Relaxed structures: amorphous C56H44 at 2.308 g/cm³

A learned potential made each cell by melting and quenching, and DFT then relaxed it at 0 K.

A cell of the glass, at a fixed density (C81H64), relaxed in r2SCAN+rVV10:
145
Lattice="9.071 0 0 0 9.071 0 0 0 9.071" pbc="T T T"
C 1.927 4.262 0.017
H 8.932 3.105 0.108
C 5.575 3.915 0.234
C 4.782 6.19 0.334
H 2.196 6.877 0.255
H 5.027 7.235 0.349
C 5.208 1.166 0.39
C 4.167 3.314 0.485
C 9.058 8.264 0.498
H 2.346 1.459 0.705
H 8.605 4.957 0.731
H 5.5 0.239 0.837
C 7.83 8.99 0.843
C 3.123 4.331 0.903
H 0.763 1.596 1.113
C 8.878 5.933 1.136
C 4.326 2.014 1.246
C 3.667 5.709 1.233
C 3.438 8.795 1.23
C 2.413 6.575 1.28
H 0.508 8.112 1.411
C 3.088 1.191 1.457
C 1.664 4.236 1.478
H 7.211 4.446 1.491
C 6.265 3.956 1.587
H 4.423 8.563 1.622
H 8.302 2.136 1.664
H 6.852 6.273 1.664
C 1.268 5.685 1.771
H 6.518 2.945 1.863
C 0.262 2.007 1.972
C 2.585 7.866 2.039
H 1.627 8.34 2.055
C 7.339 8.768 2.097
H 4.792 2.176 2.203
C 7.815 6.303 2.163
H 6.666 1.61 2.332
H 2.645 1.386 2.418
C 0.801 3.343 2.427
H 5.387 0.475 2.53
H 8.978 3.958 2.527
C 4.437 5.656 2.544
H 5.086 6.523 2.492
C 5.326 4.443 2.629
H 4.624 3.63 2.722
H 0.611 0.089 2.849
C 6.428 0.644 2.763
H 7.785 5.529 2.922
C 7.901 7.635 2.866
H 3.078 3.533 3.037
C 0.34 1.081 3.143
H 8.931 7.813 3.147
C 1.237 5.798 3.243
H 5.585 7.703 3.322
H 1.151 6.836 3.502
C 2.938 8.023 3.532
H 8.447 1.013 3.616
H 0.33 5.371 3.641
H 3.412 9.002 3.571
H 7.482 3.191 3.702
H 7.379 7.563 3.806
H 4.049 1.687 3.855
C 1.306 3.093 3.94
C 3.785 5.725 3.948
H 2.291 1.184 4.014
C 2.624 3.735 3.999
C 5.876 4.547 3.989
C 1.308 1.603 4.146
C 2.367 5.222 4.093
H 6.491 5.438 4.096
H 2.007 8.176 4.065
C 6.346 0.813 4.294
C 5.201 7.71 4.34
C 6.663 3.369 4.399
H 8.586 4.045 4.446
C 3.836 7.133 4.409
C 5.897 2.186 4.522
H 7.27 0.527 4.811
C 4.477 2.122 4.792
C 4.643 4.728 4.804
H 0.03 8.574 4.827
C 5.26 9.054 4.799
H 5.895 7.047 4.884
C 3.744 3.443 5.006
C 0.31 3.612 5.02
H 8.588 6.96 5.088
H 1.309 6.578 5.183
H 8.003 2.021 5.27
H 7.115 3.685 5.365
C 1.765 5.639 5.448
H 6.978 6.418 5.426
C 0.847 1.337 5.557
C 4.395 0.827 5.681
C 8.88 2.385 5.779
C 0.27 9.031 5.78
C 7.951 6.628 5.892
C 3.483 7.203 5.916
C 3.021 0.503 6.031
C 0.667 4.739 5.968
C 2.61 8.332 6.137
C 5.001 5.039 6.216
C 3.257 3.599 6.398
C 8.454 5.352 6.43
H 5.503 5.979 6.392
C 2.016 1.457 6.522
H 5.662 4.241 6.535
C 2.782 6.003 6.483
H 4.402 7.386 6.473
H 0.875 7.176 6.609
C 1.244 8.171 6.556
C 8.244 8.946 6.792
H 1.057 4.312 6.86
C 3.699 4.895 6.918
C 5.176 0.69 7.009
H 5.922 1.472 6.995
C 2.411 2.781 7.007
C 7.738 7.659 6.957
H 5.732 8.822 6.994
C 8.456 2.373 7.235
H 1.624 1.016 7.444
C 7.639 4.791 7.423
H 2.263 6.331 7.385
C 8.116 0.962 7.648
C 7.426 3.405 7.636
H 1.169 8.508 7.58
H 3.773 4.916 7.979
H 3.679 1.605 8.089
C 1.656 3.143 8.191
C 6.842 5.681 8.166
C 4.346 0.782 8.266
C 0.372 2.792 8.287
H 0.442 6.599 8.284
C 7.381 7.027 8.25
H 3.741 7.745 8.369
C 6.443 3.019 8.489
H 2.436 8.893 8.476
H 3.86 3.024 8.569
H 1.584 5.177 8.616
H 6.732 7.664 8.842
C 3.457 8.707 8.775
C 7.487 0.865 8.916
C 5.693 5.33 8.9
C 6.442 1.743 9.021
C 8.783 6.903 9.027
H 0.609 8.908 8.961

A cell of the glass, at a fixed density (C82H64), relaxed in r2SCAN+rVV10:
146
Lattice="9.1058 0 0 0 9.1058 0 0 0 9.1058" pbc="T T T"
C 3.01 7.999 0.014
H 0.832 5.408 0.066
H 4.404 6.409 0.138
C 0.141 8.711 0.221
C 2.918 1.322 0.301
C 1.577 2.142 0.355
C 4.116 2.251 0.432
C 1.633 3.614 0.543
H 7.024 0.504 0.608
C 0.557 6.207 0.712
C 5.536 1.919 0.753
H 8.329 8.925 0.774
H 8.52 1.911 0.942
C 6.9 7.08 0.898
H 6.586 8.1 0.914
H 0.681 3.888 0.954
H 5.981 6.498 0.975
H 6.77 4.954 1.108
C 3.894 3.453 1.229
C 2.752 4.236 1.222
C 7.745 4.488 1.192
C 2.302 7.896 1.321
C 1.19 8.915 1.292
C 1.909 1.129 1.388
C 6.04 2.88 1.576
C 2.877 5.537 1.59
C 1.768 6.533 1.583
C 8.62 5.638 1.729
C 5.003 3.784 1.9
H 4.019 8.91 1.909
C 8.418 2.202 1.972
C 7.388 3.262 2.047
C 7.78 6.888 2.095
H 8.498 7.701 2.113
H 0.659 8.836 2.24
H 0.254 2.592 2.312
C 4.031 5.95 2.321
H 5.553 8.655 2.274
H 6.674 0.834 2.375
C 3.303 8.287 2.44
H 8.225 1.296 2.524
H 6.024 5.361 2.701
C 2.164 1.33 2.834
H 0.897 4.367 2.78
C 5.029 4.954 2.767
H 4.655 1.782 2.881
C 0.317 5.274 2.94
C 6.041 0.209 2.97
H 2.751 2.214 2.999
C 1.323 6.401 3.03
C 4.008 7.129 3.027
H 7.279 3.627 3.062
H 6.023 6.778 3.249
H 1.209 1.485 3.294
C 7.042 7.036 3.439
C 2.777 0.077 3.527
H 3.824 3.061 3.518
H 2.173 6.028 3.587
C 5.059 1.168 3.665
C 0.918 7.562 3.832
C 6.882 8.491 3.925
H 1.14 2.996 4.041
H 7.883 8.91 3.981
H 7.987 1.813 4.062
H 6.625 2.542 4.099
H 2.729 4.239 4.1
C 8.545 5.094 4.092
C 4.78 4.7 4.255
H 9.103 7.393 4.347
C 3.915 0.544 4.44
C 3.651 3.706 4.352
C 4.426 7.155 4.407
C 1.708 8.516 4.35
H 0.164 0.804 4.514
C 7.604 6.131 4.467
C 5.886 1.977 4.64
H 5.7 4.257 4.611
C 8.711 1.661 4.831
C 0.436 2.913 4.853
C 8.6 4.019 4.878
C 4.599 5.943 5.039
H 1.205 6.404 5.082
H 5.284 2.68 5.175
C 4.634 8.441 5.189
H 1.574 4.733 5.34
C 6.188 8.738 5.26
C 3.194 1.508 5.392
C 3.369 2.86 5.522
C 6.467 1.06 5.689
H 8.694 7.88 5.704
C 1.395 8.997 5.677
H 1.021 2.932 5.772
H 6.709 4.149 5.761
C 1.463 5.685 5.811
C 7.364 6.21 5.783
H 6.6 8.132 6.031
C 7.928 1.419 6.104
C 7.746 4.002 6.063
C 2.125 0.933 6.151
H 2.421 6.009 6.193
H 6.553 6.733 6.221
H 2.98 8.159 6.403
C 0.236 8.356 6.425
C 4.492 5.778 6.46
H 5.899 1.229 6.589
C 4.06 8.201 6.567
C 8.09 5.337 6.73
C 3.176 3.556 6.816
H 5.306 3.822 6.849
C 7.808 2.743 6.883
H 2.307 4.191 6.871
C 0.466 5.787 6.905
C 8.438 0.306 7.057
H 4.291 1.17 7.132
H 1.845 1.392 7.08
C 4.426 4.418 7.113
C 4.232 6.886 7.189
H 6.825 2.692 7.343
H 7.567 8.853 7.345
C 0.624 7.204 7.442
H 0.45 3.685 7.468
C 4.27 0.198 7.6
H 3.031 2.813 7.588
H 1.688 7.324 7.592
H 0.861 5.187 7.712
H 6.181 8.51 7.666
H 7.163 7.369 7.935
C 8.812 3.087 7.967
H 6.385 5.328 7.96
C 7.469 5.377 8.09
H 4.491 4.56 8.195
C 0.035 0.671 8.289
H 6.916 1.5 8.365
C 5.532 9.002 8.36
H 4.296 2.613 8.52
H 2.914 5.962 8.524
C 3.648 6.776 8.54
C 3.214 0.119 8.625
C 0.427 1.913 8.558
H 1.658 4.013 8.638
C 7.642 6.79 8.708
H 6.935 3.496 8.79
C 7.846 4.084 8.843
C 9.091 7.268 8.837
C 6.293 0.968 9.064
H 5.252 8.247 9.073

A cell of the glass, at a fixed density (C81H64), relaxed in r2SCAN+rVV10:
145
Lattice="9.071 0 0 0 9.071 0 0 0 9.071" pbc="T T T"
C 2.655 3.578 0.102
C 6.558 5.373 0.131
C 6.494 3.918 0.373
H 5.595 5.694 0.423
C 0.397 6.034 0.384
C 5.811 0.555 0.517
H 8.856 5.225 0.73
H 2.15 7.081 0.682
C 4.467 7.082 0.654
H 1.079 8.263 0.692
C 3.975 3.313 0.832
H 1.831 3.717 0.775
H 7.234 5.923 0.77
C 3.535 1.798 0.884
H 4.069 6.109 0.923
H 3.742 7.828 0.973
C 1.091 1.219 1.065
C 0.021 2.226 1.144
C 1.523 6.299 1.08
C 8.087 8.444 1.093
C 4.724 0.986 1.181
H 5.356 7.258 1.24
C 0.542 8.872 1.387
C 6.936 0.301 1.482
H 7.405 1.255 1.728
C 6.635 3.71 1.835
H 7.931 7.544 1.776
C 2.374 1.496 1.862
H 6.524 2.64 1.981
C 0.025 3.246 2.055
C 4.164 3.944 2.173
H 3.456 4.771 2.157
C 7.976 4.12 2.29
C 2.081 5.803 2.259
H 2.657 0.585 2.36
C 5.489 4.477 2.416
C 4.906 0.785 2.631
H 5.887 7.983 2.627
C 6.169 9.019 2.718
C 2.329 2.617 2.807
C 1.275 3.471 2.787
C 0.921 8.464 2.802
C 8.046 5.328 2.934
C 2.969 6.702 2.921
H 4.08 0.175 2.982
C 5.581 5.699 2.968
H 0.159 7.731 3.018
C 6.93 6.167 3.143
C 2.303 7.882 3.25
H 0.458 1.452 3.263
H 5.743 2.618 3.311
C 3.705 3.004 3.292
C 1.445 4.855 3.258
C 4.882 2.01 3.513
H 7.595 1.042 3.645
C 0.195 5.592 3.725
C 4.27 6.278 3.66
H 0.475 6.622 3.746
C 0.706 0.541 3.769
H 7.114 7.023 3.752
C 6.977 0.206 3.933
H 4.928 8.238 4.032
H 2.131 4.83 4.095
H 7.653 8.451 4.13
H 3.638 3.582 4.209
H 8.82 2.585 4.269
H 4.004 5.405 4.262
H 8.967 0.347 4.442
H 7.039 2.489 4.489
C 2.599 8.488 4.47
C 4.649 7.388 4.602
C 1.839 0.553 4.666
C 7.966 2.882 4.832
C 5.074 1.513 4.905
H 1.186 3.04 4.891
H 5.739 3.962 4.926
H 4.198 0.937 5.063
C 8.878 5.307 5.149
H 2.301 6.18 5.146
H 5.531 7.085 5.133
C 6.26 0.604 5.183
H 6.136 5.612 5.185
H 0.907 7.676 5.243
C 7.851 4.259 5.3
C 6.374 4.621 5.511
H 7.407 6.817 5.517
C 3.478 7.854 5.489
H 5.051 2.333 5.61
C 2.079 1.369 5.711
H 2.678 4.617 5.66
H 0.703 4.976 5.663
H 5.9 8.818 5.731
H 6.992 1.077 5.835
C 1.588 2.75 5.849
C 8.346 6.485 5.945
C 2.866 6.54 6.001
H 8.767 8.606 6.045
C 2.749 3.656 6.099
H 3.719 5.877 6.126
C 0.21 7.647 6.062
C 8.175 3.167 6.282
H 5.761 7.05 6.513
C 3.077 0.947 6.58
C 3.714 8.823 6.597
C 0.474 2.922 6.901
C 3.764 3.298 6.867
H 7.359 8.435 6.948
C 6.172 4.433 6.977
H 6.414 2.332 7.149
H 1.534 5.413 7.147
C 7.049 3.203 7.245
C 1.989 6.398 7.206
H 9 0.901 7.275
H 8.735 5.035 7.382
C 8.165 5.941 7.359
C 0.921 7.431 7.364
H 6.055 0.977 7.494
C 3.598 1.97 7.468
H 0.766 3.774 7.521
C 4.801 4.127 7.589
C 6.004 6.937 7.552
H 1.367 8.345 7.703
H 4.559 1.641 7.766
H 4.315 5.064 7.826
C 6.735 5.654 7.754
H 3.975 6.577 7.757
C 0.305 1.744 7.863
C 6.874 8.169 7.886
C 4.438 8.605 7.863
H 2.54 6.348 8.129
C 5.84 0.164 8.17
C 4.687 7.196 8.238
C 8.921 6.869 8.333
H 1.883 0.327 8.383
H 2.625 4.371 8.446
C 7.591 3.31 8.621
H 8.373 4.056 8.631
H 3.777 9.021 8.616
C 1.513 1.299 8.674
C 2.738 2.133 8.686
H 5.413 2.418 8.709
C 7.974 7.92 8.82
C 5.144 3.433 8.93
H 7.672 1.228 8.952
C 8.323 2.084 8.963

A cell of the glass, at a fixed density (C82H64), relaxed in r2SCAN+rVV10:
146
Lattice="9.1058 0 0 0 9.1058 0 0 0 9.1058" pbc="T T T"
C 4.595 6.253 0.07
H 7.821 0.931 0.214
H 0.452 0.589 0.345
C 1.667 3.153 0.302
C 8.735 4.352 0.297
C 0.408 7.168 0.375
H 0.837 8.152 0.431
H 1.24 6.48 0.51
H 3.552 8.058 0.72
H 4.702 1.8 0.752
C 0.913 4.255 0.824
H 7.992 4.968 0.764
C 8.696 0.977 0.851
C 5.399 4.261 0.878
H 8.925 2.014 1.018
H 4.775 8.912 0.981
C 7.118 6.93 1.062
C 2.537 1.181 1.244
C 2.412 2.52 1.339
H 3.506 4.069 1.27
C 5.038 5.648 1.294
H 7.503 2.792 1.409
H 6.393 0.071 1.49
C 8.523 7.019 1.495
C 5.406 8.914 1.83
C 5.582 3.315 1.911
H 2.105 8.361 1.882
C 1.333 4.946 2.037
H 4.184 5.574 1.957
H 8.637 6.093 2.017
C 6.095 6.439 1.975
C 3.164 3.529 2.138
C 8.47 0.374 2.186
C 2.517 0.169 2.318
C 6.908 2.914 2.296
H 5.072 0.606 2.475
H 7.53 0.779 2.524
H 0.686 5.641 2.511
C 8.475 8.076 2.536
H 0.426 2.908 2.607
C 5.458 7.646 2.636
H 3.305 7.107 2.675
H 3.498 9.03 2.685
H 6.809 1.958 2.785
C 4.416 2.996 2.757
C 2.395 4.616 2.801
H 8.001 4.679 2.768
H 6.506 5.816 2.759
H 4.338 1.923 2.852
C 0.298 0.739 3.239
H 1.539 7.182 3.201
C 7.738 3.757 3.288
C 4.179 7.16 3.299
C 1.705 0.543 3.512
H 2.096 2.628 3.481
C 9.034 3.05 3.559
H 4.417 6.131 3.563
H 6.419 0 3.709
C 7.741 7.595 3.738
H 4.923 4.636 3.779
H 7.831 6.514 3.825
C 6.329 8.045 3.787
H 5.725 1.326 3.885
C 2.303 1.804 4.117
C 4.612 3.634 4.096
H 0.587 3.663 4.149
H 3.359 1.628 4.152
C 8.863 1.686 4.219
C 2.649 5.046 4.171
H 6.403 5.041 4.212
H 7.807 1.611 4.3
C 1.493 7.249 4.285
C 6.923 4.123 4.5
H 0.075 5.289 4.547
H 0.462 7.075 4.512
C 4.125 7.843 4.601
H 8.219 7.976 4.621
C 1.836 8.658 4.735
C 5.813 1.67 4.901
C 5.798 3.181 4.911
C 3.464 4.134 4.874
C 2.269 6.162 4.892
C 5.521 7.764 5.019
H 7.506 0.316 5.064
C 3.252 8.712 5.197
H 4.809 1.434 5.287
H 5.686 6.698 5.252
C 1.803 2.104 5.492
C 0.44 1.472 5.554
H 1.661 3.164 5.617
C 8.934 5.159 5.588
C 6.742 0.722 5.684
C 0.832 0.045 5.812
C 7.629 4.492 5.755
H 9.077 8.491 5.797
H 5.595 3.467 5.94
H 0.603 4.55 6.044
H 8.97 6.13 6.045
H 7.667 7.376 5.974
C 3.689 0.493 6.179
C 3.534 4.094 6.243
C 5.994 8.611 6.169
H 7.776 3.577 6.284
H 6.934 5.074 6.356
C 2.421 6.161 6.383
C 2.851 1.674 6.546
H 4.562 5.871 6.519
C 7.402 1.491 6.749
C 8.684 1.918 6.653
H 2.392 7.191 6.697
C 6.955 7.604 6.751
C 3.62 2.899 6.944
C 3.628 5.432 6.902
H 1.583 5.67 6.877
H 6.414 6.669 6.886
C 4.875 0.069 7.029
H 3.924 7.39 7.128
C 1.229 0.101 7.269
H 0.418 7.162 7.345
H 1.771 8.319 7.476
C 6.52 2.001 7.705
C 0.078 2.693 7.71
H 0.32 0.045 7.829
C 2.053 1.261 7.802
C 4.346 8.053 7.85
H 8.502 5.957 8.042
C 7.633 7.879 8.023
C 5.437 1.036 8.059
H 7.898 8.928 8.074
C 4.085 2.887 8.21
C 8.842 6.985 8.157
C 1.304 2.461 8.268
C 6.905 3.194 8.275
C 8.281 3.49 8.408
H 6.464 5.242 8.372
C 3.736 5.323 8.404
H 5.996 0.372 8.723
C 4.591 4.098 8.71
C 6.082 4.284 8.693
C 5.29 7.265 8.66
H 2.398 7.8 8.686
H 2.741 5.16 8.83
C 2.974 0.782 8.947
C 4.311 1.611 8.861
C 3.258 8.423 8.86
C 6.658 7.48 9.046

A cell of the glass, at a fixed density (C81H64), relaxed in r2SCAN+rVV10:
145
Lattice="9.071 0 0 0 9.071 0 0 0 9.071" pbc="T T T"
C 4.087 3.021 0.087
C 5.539 2.973 0.062
C 8.298 3.466 0.122
C 8.923 8.034 0.125
H 1.877 8.242 0.132
H 3.499 5.033 0.203
H 0.587 5.07 0.235
H 1.404 6.578 0.26
C 7.516 0.994 0.405
C 4.438 8.45 0.375
C 7.653 5.769 0.513
H 5.117 6.462 0.506
C 3.576 1.69 0.628
H 5.435 8.811 0.585
C 8.745 4.768 0.736
C 7.939 7.204 0.735
C 2.078 1.787 0.84
C 3.709 4.23 0.892
C 7.682 2.414 0.995
H 1.728 0.836 1.228
C 6.251 2.877 1.344
H 6.892 5.535 1.255
H 2.727 7.811 1.332
C 7.03 0.205 1.513
H 4.545 4.617 1.47
C 7.097 7.91 1.607
C 3.695 8.178 1.614
C 2.533 4.102 1.748
H 0.018 1.122 1.818
C 1.761 2.902 1.793
H 6.375 3.865 1.822
H 8.994 4.698 1.775
C 4.147 1.478 1.961
H 2.75 6.11 1.969
H 4.202 7.342 2.097
C 8.585 2.027 2.167
C 5.466 1.965 2.324
H 8.924 6.342 2.35
C 2.223 5.256 2.361
C 0.595 2.933 2.464
H 1.081 7.775 2.481
C 3.614 0.242 2.594
C 6.473 0.832 2.668
C 6.25 7.533 2.663
H 1.529 0.93 2.869
H 5.01 4.151 2.92
H 0.419 3.793 3.066
H 2.597 7.292 3.176
C 2.248 0.278 3.315
C 7.683 1.579 3.269
H 5.423 2.458 3.288
C 6.101 6.29 3.253
C 1.76 7.944 3.321
C 8.534 6.366 3.363
H 8.843 8.98 3.354
C 7.281 5.627 3.538
H 3.975 6.201 3.513
H 8.261 7.405 3.473
C 5.886 8.75 3.458
H 3.307 2.987 3.585
C 1.699 5.277 3.694
C 4.434 8.851 3.734
H 7.345 2.459 3.784
C 4.861 4.377 3.975
C 4.884 5.866 3.992
H 4.089 7.865 4.015
C 8.496 0.648 4.067
C 0.604 6.093 4.3
H 0.305 1.178 4.412
C 3.532 3.731 4.353
C 7.258 4.54 4.411
H 0.076 3.536 4.485
C 2.348 4.576 4.619
C 1.164 7.437 4.598
C 2.575 0.818 4.681
H 2.216 1.834 4.741
C 6.094 3.875 4.666
C 4.066 0.651 4.844
H 4.591 1.574 4.785
C 6.42 8.572 4.848
H 0.371 8.093 4.859
H 5.991 1.765 4.98
H 4.872 6.249 5.019
C 8.511 4.179 5.083
H 6.34 7.516 5.068
H 3.71 3.19 5.243
C 7.775 9.061 5.18
H 8.27 8.137 5.447
C 6.239 2.671 5.505
H 5.764 9.062 5.534
C 0.281 5.338 5.574
H 7.278 2.503 5.71
C 2.124 7.617 5.658
H 1.72 2.607 5.883
H 8.26 3.518 5.871
C 2.452 9.013 5.914
H 0.72 1.214 6.014
C 1.676 4.714 5.955
H 3.634 2.169 6.056
H 6.676 5.718 6.218
C 3.947 9.008 6.222
H 4.417 4.541 6.273
C 7.893 0.718 6.448
C 2.941 6.838 6.4
C 1.422 3.367 6.58
H 0.009 7.199 6.623
C 4.151 7.577 6.624
H 0.38 3.207 6.744
C 8.739 6.173 6.72
H 6.745 8.205 6.698
H 1.9 0.287 6.776
C 0.021 1.127 6.811
C 5.561 2.764 6.776
C 4.202 2.232 6.948
C 2.614 5.479 6.88
C 7.237 6.155 7.046
H 7.083 0.71 7.143
H 8.017 3.853 7.148
C 3.825 4.624 7.176
C 4.401 0.807 7.381
C 6.532 7.464 7.411
H 5.47 0.63 7.495
C 5.1 7.214 7.518
H 0.162 5.824 7.621
C 3.524 3.238 7.796
H 4.486 5.166 7.825
H 2.086 5.626 7.828
H 1.369 7.455 7.777
C 2.039 3.109 7.883
C 6.19 3.131 7.927
C 7.437 3.874 8.037
C 0.511 1.139 8.149
C 7.001 5.31 8.253
H 2.76 0.165 8.418
H 5.941 5.304 8.434
H 6.9 7.822 8.357
C 1.509 1.92 8.572
H 1.735 3.922 8.559
C 3.756 0.48 8.692
H 6.699 1.069 8.733
H 0.095 3.022 8.785
H 3.523 6.68 8.824
C 1.179 7.517 8.838
C 4.544 7.053 8.859
C 8.739 0.306 9.011

A cell of the glass, at a fixed density (C82H64), relaxed in r2SCAN+rVV10:
146
Lattice="9.1058 0 0 0 9.1058 0 0 0 9.1058" pbc="T T T"
H 5.974 1.171 0.083
H 4.997 4.304 0.069
H 3.19 2.045 0.178
C 1.27 5 0.224
C 5.605 6.338 0.329
C 3.36 7.153 0.296
H 8.344 2.948 0.416
C 8.057 3.991 0.391
C 4.279 8.38 0.403
C 0.152 8.501 0.391
H 6.435 8.195 0.468
H 1.327 1.163 0.575
C 8.236 6.224 0.574
C 2.79 2.888 0.73
H 1.977 5.567 0.806
H 2.411 7.365 0.782
C 9.06 4.97 0.943
C 4.244 6.122 0.919
H 3.634 3.502 1.027
C 0.587 0.611 1.132
C 6.356 1.222 1.09
H 5.986 3.787 1.128
C 6.801 5.861 1.094
H 7.095 0.44 1.239
H 6.863 2.159 1.247
C 8.72 7.431 1.247
H 8.862 1.291 1.28
C 6.913 4.325 1.271
H 2.341 2.447 1.601
H 4.504 1.885 1.822
C 4.454 8.873 1.809
C 5.197 1.07 2.016
H 0.04 4.877 1.991
H 2.74 7.287 2.231
H 7.201 4.1 2.289
C 4.137 5.783 2.321
H 4.974 8.083 2.341
H 1.939 8.612 2.341
H 3.486 9.014 2.252
H 2.667 3.816 2.422
H 3.835 4.761 2.371
C 1.15 0.227 2.483
C 6.591 6.241 2.496
C 8.57 7.523 2.596
H 4.359 3.363 3.045
C 5.398 5.846 3.012
C 3.045 6.609 3.011
C 1.578 1.467 3.166
C 0.532 2.415 3.246
C 2.088 4.307 3.166
C 1.888 5.745 3.18
H 6.504 8.405 3.162
C 0.769 3.732 3.303
C 7.659 6.652 3.288
C 0.054 8.676 3.335
C 8.09 0.615 3.448
C 5.682 1.2 3.452
C 8.371 1.92 3.541
C 5.247 3.587 3.599
C 6.736 0.181 3.746
C 9.004 4.737 3.734
H 3.415 0.874 3.836
C 2.708 1.671 3.847
C 6.097 2.599 3.772
C 0.756 5.882 3.892
H 2.957 8.479 3.875
H 4.508 7.802 3.97
H 4.88 0.959 4.145
C 3.463 7.561 4.103
C 5.412 4.965 4.152
C 7.457 2.804 4.311
C 2.663 4.061 4.516
C 7.87 4.243 4.548
C 3.043 2.76 4.734
C 0.659 8.225 4.739
C 7.362 6.474 4.755
H 1.658 8.625 4.761
C 6.694 5.13 4.852
H 4.586 5.163 4.855
C 0.704 6.726 5.084
H 5.441 7.305 5.115
C 6.862 8.881 5.194
H 7.484 2.348 5.288
H 0.374 1.415 5.352
C 6.457 7.469 5.422
H 7.908 8.865 5.396
C 3.21 7.236 5.522
H 3.163 0.546 5.621
H 0.213 8.752 5.569
H 5.86 1.621 5.71
H 0.52 4.312 5.726
C 2.579 4.902 5.743
H 1.15 2.848 5.818
H 5.378 3.54 5.833
C 8.598 4.576 5.834
C 8.528 6.193 5.754
C 3.623 2.455 5.95
H 6.46 4.986 5.898
C 2.033 6.359 5.86
H 4.079 6.757 5.947
H 3.123 8.14 6.103
C 6.332 0.775 6.191
C 0.683 1.968 6.225
H 1.905 4.282 6.343
C 3.166 1.191 6.503
C 4.562 3.433 6.543
H 6.983 3.512 6.576
C 3.77 4.704 6.653
C 7.984 3.737 6.92
C 6.614 7.129 6.866
C 1.709 1.205 7.009
C 5.358 0.085 7.078
H 1.391 0.171 7.134
C 8.584 2.317 7.085
H 6.074 6.199 7.069
C 8.086 6.854 7.055
H 8.615 7.798 7.14
H 8.138 0.278 7.187
C 7.538 1.182 7.151
H 0.859 4.828 7.343
C 1.784 6.675 7.345
H 1.37 7.677 7.34
C 4.055 0.553 7.483
H 5.582 1.957 7.588
C 5.854 8.081 7.647
C 5.176 2.906 7.799
C 3.821 5.489 7.79
H 1.736 1.629 7.998
H 2.281 3.689 8
C 0.855 5.66 8.021
H 7.136 1.264 8.145
H 8.952 2.247 8.103
C 7.766 4.593 8.128
H 6.721 4.868 8.097
C 3.066 6.6 8.053
H 6.004 3.476 8.153
C 8.475 5.966 8.18
H 4.466 2.765 8.588
C 3.576 0.192 8.652
H 8.466 8.764 8.792
H 2.539 0.294 8.902
H 0.959 2.992 8.852
C 4.692 5.275 8.922
H 0.962 8.115 8.886
C 1.821 3.628 8.98
C 5.593 7.768 9.02
